Relaxed crystal structures

Zr3TiO8 (I-42m), relaxed in HSE06:
{"group": "I-42m", "cell": {"a": 5.025, "c": 10.425}, "sites": [["Zr", "2a", 0, 0, 0], ["Zr", "4d", 0, 0.5, 0.25], ["Ti", "2b", 0, 0, 0.5], ["O", "8i", 0.2068, 0.2068, 0.1572], ["O", "8i", 0.2218, 0.2218, 0.4086]]}

Zr3TiO8 (P-1), relaxed in HSE06:
{"group": "P-1", "cell": {"a": 10.171, "b": 5.046, "c": 5.354, "alpha": 88.82, "beta": 97.55, "gamma": 87.59}, "sites": [["Ti", "2i", 0.1232, 0.0368, 0.1993], ["Zr", "2i", 0.6342, 0.0287, 0.2086], ["Zr", "2i", 0.1342, 0.473, 0.7326], ["Zr", "2i", 0.6416, 0.4536, 0.7042], ["O", "2i", 0.0413, 0.2927, 0.3729], ["O", "2i", 0.5263, 0.2909, 0.3809], ["O", "2i", 0.0205, 0.1942, 0.874], ["O", "2i", 0.5278, 0.2035, 0.8791], ["O", "2i", 0.2195, 0.8055, 0.4592], ["O", "2i", 0.7131, 0.6949, 0.4161], ["O", "2i", 0.2258, 0.75, 0.9684], ["O", "2i", 0.743, 0.7538, 0.9341]]}
